Relaxed surfaces of TaC (Fm-3m)

Miller indices refer to the conventional cell with roughly a = 4.5 Å. A slab's termination, or an adsorbate's site, needn't be the most stable one. Unless it was free, the lattice is the bulk crystal's, which may come from another functional.

A (111) slab (6 C and 6 Ta atoms), relaxed in RPBE:
12
Lattice="3.1784 0 0 0 5.5052 0 0 0 22.6856" pbc="T T F"
Ta 0 5.339 7.748
C 1.589 0.856 8.684
C 0 3.686 8.815
Ta 0 1.825 9.957
Ta 1.589 4.51 10.168
C 0 0 11.343
C 1.589 2.753 11.343
Ta 1.589 0.995 12.517
Ta 0 3.68 12.729
C 0 1.82 13.871
C 1.589 4.65 14.001
Ta 0 0.166 14.938

A (111) slab with CO added as an adsorbate (13 C, 1 O and 12 Ta atoms), relaxed in RPBE with the first 14 atoms held:
26
Lattice="3.1784 5.5052 0 -3.1784 5.5052 0 0 0 22.6856" pbc="T T F"
Ta 0 5.339 6.498
Ta 0 10.845 6.498
C -1.589 6.361 7.434
C 1.589 6.361 7.434
C 0 3.686 7.565
C 0 9.191 7.565
Ta 0 1.825 8.707
Ta 0 7.331 8.707
Ta -1.589 4.51 8.918
Ta 1.589 4.51 8.918
C 0 0 10.093
C -1.589 2.753 10.093
C 1.589 2.753 10.093
C 0 5.505 10.093
Ta -1.586 6.499 11.252
Ta 1.595 6.491 11.287
Ta 0.02 3.68 11.483
Ta -0.014 9.182 11.474
C 0.006 1.819 12.605
C -0.028 7.327 12.62
C -1.595 4.654 12.678
C 1.617 4.657 12.78
Ta 0.063 0.185 13.725
Ta -0.071 5.669 13.713
C -1.444 6.056 15.269
O -2.538 6.216 15.835

A (111) slab with CO added as an adsorbate (13 C, 1 O and 12 Ta atoms), relaxed in RPBE with the first 14 atoms held:
26
Lattice="3.1784 5.5052 0 -3.1784 5.5052 0 0 0 22.6856" pbc="T T F"
Ta 0 5.339 6.498
Ta 0 10.845 6.498
C -1.589 6.361 7.434
C 1.589 6.361 7.434
C 0 3.686 7.565
C 0 9.191 7.565
Ta 0 1.825 8.707
Ta 0 7.331 8.707
Ta -1.589 4.51 8.918
Ta 1.589 4.51 8.918
C 0 0 10.093
C -1.589 2.753 10.093
C 1.589 2.753 10.093
C 0 5.505 10.093
Ta -1.589 6.502 11.267
Ta 1.589 6.502 11.267
Ta 0 3.685 11.481
Ta 0 9.185 11.47
C 0 1.816 12.622
C 0 7.331 12.622
C -1.62 4.65 12.747
C 1.62 4.65 12.747
Ta 0 0.165 13.693
Ta 0 5.672 13.7
C 0 6.328 15.749
O 0 6.757 16.836
